Relaxed structures from a DFT study of the reaction H(g) + H* → H2(g) (abstraction by a radical) at a surface Si atom on H-covered Si(001)-2×1

They can include metastable forms and reference structures, such as a clean host or a free molecule. Learned potentials proposed many of the starting structures, and made any amorphous part.

A slab (H48Si112), relaxed in r2SCAN+rVV10 with the first 64 atoms held:
160
Lattice="15.3748 0 0 0 15.3748 0 0 0 25" pbc="T T F"
H 1.922 0.789 6
H 5.766 0.789 6
H 9.609 0.789 6
H 13.453 0.789 6
H 1.922 3.055 6
H 5.766 3.055 6
H 9.609 3.055 6
H 13.453 3.055 6
H 1.922 4.633 6
H 5.766 4.633 6
H 9.609 4.633 6
H 13.453 4.633 6
H 1.922 6.899 6
H 5.766 6.899 6
H 9.609 6.899 6
H 13.453 6.899 6
H 1.922 8.476 6
H 5.766 8.476 6
H 9.609 8.476 6
H 13.453 8.476 6
H 1.922 10.742 6
H 5.766 10.742 6
H 9.609 10.742 6
H 13.453 10.742 6
H 1.922 12.32 6
H 5.766 12.32 6
H 9.609 12.32 6
H 13.453 12.32 6
H 1.922 14.586 6
H 5.766 14.586 6
H 9.609 14.586 6
H 13.453 14.586 6
Si 1.922 1.922 6.968
Si 5.766 1.922 6.968
Si 9.609 1.922 6.968
Si 13.453 1.922 6.968
Si 1.922 5.766 6.968
Si 5.766 5.766 6.968
Si 9.609 5.766 6.968
Si 13.453 5.766 6.968
Si 1.922 9.609 6.968
Si 5.766 9.609 6.968
Si 9.609 9.609 6.968
Si 13.453 9.609 6.968
Si 1.922 13.453 6.968
Si 5.766 13.453 6.968
Si 9.609 13.453 6.968
Si 13.453 13.453 6.968
Si 0 1.922 8.327
Si 3.844 1.922 8.327
Si 7.687 1.922 8.327
Si 11.531 1.922 8.327
Si 0 5.766 8.327
Si 3.844 5.766 8.327
Si 7.687 5.766 8.327
Si 11.531 5.766 8.327
Si 0 9.609 8.327
Si 3.844 9.609 8.327
Si 7.687 9.609 8.327
Si 11.531 9.609 8.327
Si 0 13.453 8.327
Si 3.844 13.453 8.327
Si 7.687 13.453 8.327
Si 11.531 13.453 8.327
Si 3.876 0 9.684
Si 7.655 0 9.684
Si 11.564 0 9.684
Si 15.342 0 9.684
Si 3.876 3.844 9.684
Si 7.654 3.844 9.684
Si 11.564 3.844 9.684
Si 15.342 3.844 9.684
Si 3.876 7.687 9.684
Si 7.655 7.687 9.684
Si 11.564 7.687 9.684
Si 15.342 7.687 9.684
Si 3.876 11.531 9.684
Si 7.655 11.531 9.684
Si 11.564 11.531 9.684
Si 15.342 11.531 9.684
Si 1.922 0 10.958
Si 9.61 0 10.958
Si 1.922 3.843 10.958
Si 9.609 3.844 10.958
Si 1.922 7.687 10.958
Si 9.61 7.687 10.958
Si 1.922 11.531 10.958
Si 9.61 11.531 10.958
Si 5.766 0 11.125
Si 13.453 0 11.126
Si 5.766 3.844 11.125
Si 13.453 3.844 11.126
Si 5.766 7.687 11.126
Si 13.453 7.688 11.126
Si 5.766 11.531 11.125
Si 13.453 11.531 11.126
Si 1.922 1.922 12.274
Si 9.609 1.922 12.273
Si 1.922 5.765 12.274
Si 9.609 5.765 12.273
Si 1.921 9.609 12.274
Si 9.61 9.609 12.274
Si 1.921 13.453 12.274
Si 9.61 13.452 12.274
Si 5.765 1.922 12.527
Si 13.453 1.922 12.527
Si 5.766 5.766 12.527
Si 13.453 5.766 12.527
Si 5.766 9.609 12.528
Si 13.453 9.609 12.528
Si 5.765 13.452 12.527
Si 13.453 13.452 12.527
Si 0.109 1.921 13.767
Si 3.734 1.921 13.767
Si 7.797 1.921 13.767
Si 11.422 1.921 13.767
Si 0.109 5.765 13.767
Si 3.735 5.764 13.767
Si 7.797 5.765 13.767
Si 11.422 5.765 13.767
Si 0.109 9.608 13.768
Si 3.735 9.609 13.767
Si 7.797 9.609 13.767
Si 11.422 9.608 13.768
Si 0.109 13.452 13.767
Si 3.734 13.452 13.767
Si 7.797 13.452 13.767
Si 11.422 13.452 13.767
Si 0.718 -0.001 14.986
Si 3.126 -0.001 14.986
Si 8.405 -0.001 14.986
Si 10.813 0 14.987
Si 0.718 3.843 14.987
Si 3.126 3.843 14.987
Si 8.405 3.843 14.987
Si 10.813 3.843 14.986
Si 0.718 7.686 14.987
Si 3.126 7.687 14.986
Si 8.405 7.687 14.987
Si 10.813 7.686 14.987
Si 0.717 11.53 14.987
Si 3.126 11.531 14.986
Si 8.405 11.531 14.986
Si 10.813 11.53 14.986
H 3.661 -0.001 16.38
H 7.869 -0.001 16.38
H 0.184 3.843 16.381
H 3.662 3.842 16.381
H 7.869 3.842 16.38
H 11.349 3.842 16.38
H 0.182 7.684 16.381
H 3.662 7.687 16.38
H 7.87 7.686 16.38
H 11.348 7.687 16.381
H 0.182 11.528 16.381
H 3.66 11.529 16.381
H 7.87 11.531 16.38
H 11.351 11.53 16.379
H 0.182 15.373 16.38
H 11.349 15.373 16.38

A slab (H47Si112, net moment 1 μB), relaxed in r2SCAN+rVV10 with the first 64 atoms held:
159
Lattice="15.3748 0 0 0 15.3748 0 0 0 25" pbc="T T F"
H 1.922 0.789 6
H 5.766 0.789 6
H 9.609 0.789 6
H 13.453 0.789 6
H 1.922 3.055 6
H 5.766 3.055 6
H 9.609 3.055 6
H 13.453 3.055 6
H 1.922 4.633 6
H 5.766 4.633 6
H 9.609 4.633 6
H 13.453 4.633 6
H 1.922 6.899 6
H 5.766 6.899 6
H 9.609 6.899 6
H 13.453 6.899 6
H 1.922 8.476 6
H 5.766 8.476 6
H 9.609 8.476 6
H 13.453 8.476 6
H 1.922 10.742 6
H 5.766 10.742 6
H 9.609 10.742 6
H 13.453 10.742 6
H 1.922 12.32 6
H 5.766 12.32 6
H 9.609 12.32 6
H 13.453 12.32 6
H 1.922 14.586 6
H 5.766 14.586 6
H 9.609 14.586 6
H 13.453 14.586 6
Si 1.922 1.922 6.968
Si 5.766 1.922 6.968
Si 9.609 1.922 6.968
Si 13.453 1.922 6.968
Si 1.922 5.766 6.968
Si 5.766 5.766 6.968
Si 9.609 5.766 6.968
Si 13.453 5.766 6.968
Si 1.922 9.609 6.968
Si 5.766 9.609 6.968
Si 9.609 9.609 6.968
Si 13.453 9.609 6.968
Si 1.922 13.453 6.968
Si 5.766 13.453 6.968
Si 9.609 13.453 6.968
Si 13.453 13.453 6.968
Si 0 1.922 8.327
Si 3.844 1.922 8.327
Si 7.687 1.922 8.327
Si 11.531 1.922 8.327
Si 0 5.766 8.327
Si 3.844 5.766 8.327
Si 7.687 5.766 8.327
Si 11.531 5.766 8.327
Si 0 9.609 8.327
Si 3.844 9.609 8.327
Si 7.687 9.609 8.327
Si 11.531 9.609 8.327
Si 0 13.453 8.327
Si 3.844 13.453 8.327
Si 7.687 13.453 8.327
Si 11.531 13.453 8.327
Si 3.876 0 9.684
Si 7.654 0 9.684
Si 11.565 0 9.683
Si 15.342 0 9.684
Si 3.876 3.843 9.684
Si 7.655 3.844 9.684
Si 11.565 3.844 9.684
Si 15.342 3.843 9.683
Si 3.876 7.687 9.684
Si 7.654 7.687 9.684
Si 11.562 7.687 9.686
Si 15.341 7.687 9.684
Si 3.876 11.531 9.684
Si 7.655 11.531 9.684
Si 11.565 11.531 9.684
Si 15.342 11.531 9.683
Si 1.922 0 10.958
Si 9.61 0 10.957
Si 1.922 3.843 10.958
Si 9.61 3.842 10.959
Si 1.921 7.687 10.958
Si 9.606 7.687 10.962
Si 1.922 11.531 10.958
Si 9.61 11.532 10.959
Si 5.765 0 11.125
Si 13.453 0 11.126
Si 5.765 3.842 11.125
Si 13.454 3.843 11.124
Si 5.765 7.687 11.125
Si 13.452 7.687 11.127
Si 5.765 11.533 11.125
Si 13.454 11.532 11.124
Si 1.922 1.922 12.274
Si 9.61 1.92 12.273
Si 1.921 5.765 12.274
Si 9.611 5.767 12.278
Si 1.921 9.609 12.274
Si 9.611 9.608 12.278
Si 1.922 13.453 12.274
Si 9.61 13.454 12.273
Si 5.765 1.921 12.527
Si 13.453 1.922 12.527
Si 5.76 5.765 12.524
Si 13.455 5.763 12.526
Si 5.76 9.61 12.524
Si 13.455 9.611 12.526
Si 5.765 13.454 12.527
Si 13.453 13.453 12.527
Si 0.109 1.922 13.767
Si 3.734 1.922 13.767
Si 7.797 1.919 13.765
Si 11.422 1.921 13.767
Si 0.109 5.765 13.768
Si 3.732 5.765 13.768
Si 7.786 5.756 13.767
Si 11.427 5.761 13.768
Si 0.109 9.61 13.768
Si 3.732 9.609 13.768
Si 7.787 9.618 13.767
Si 11.427 9.614 13.768
Si 0.109 13.453 13.767
Si 3.734 13.453 13.767
Si 7.797 13.455 13.765
Si 11.422 13.454 13.767
Si 8.428 7.687 14.926
Si 0.718 0 14.987
Si 3.126 0 14.987
Si 8.406 0 14.987
Si 10.814 0 14.987
Si 0.718 3.843 14.987
Si 3.126 3.843 14.987
Si 8.405 3.838 14.988
Si 10.813 3.841 14.988
Si 0.717 7.687 14.987
Si 3.125 7.687 14.987
Si 10.824 7.687 14.983
Si 0.718 11.531 14.987
Si 3.126 11.532 14.987
Si 8.405 11.537 14.988
Si 10.813 11.534 14.988
H 0.182 0 16.381
H 3.661 0 16.381
H 7.869 0 16.38
H 11.349 0 16.38
H 0.182 3.843 16.381
H 3.662 3.844 16.381
H 7.869 3.838 16.381
H 11.347 3.841 16.382
H 0.182 7.687 16.38
H 3.66 7.688 16.381
H 11.351 7.688 16.379
H 0.182 11.531 16.381
H 3.662 11.531 16.381
H 7.869 11.536 16.381
H 11.347 11.534 16.382
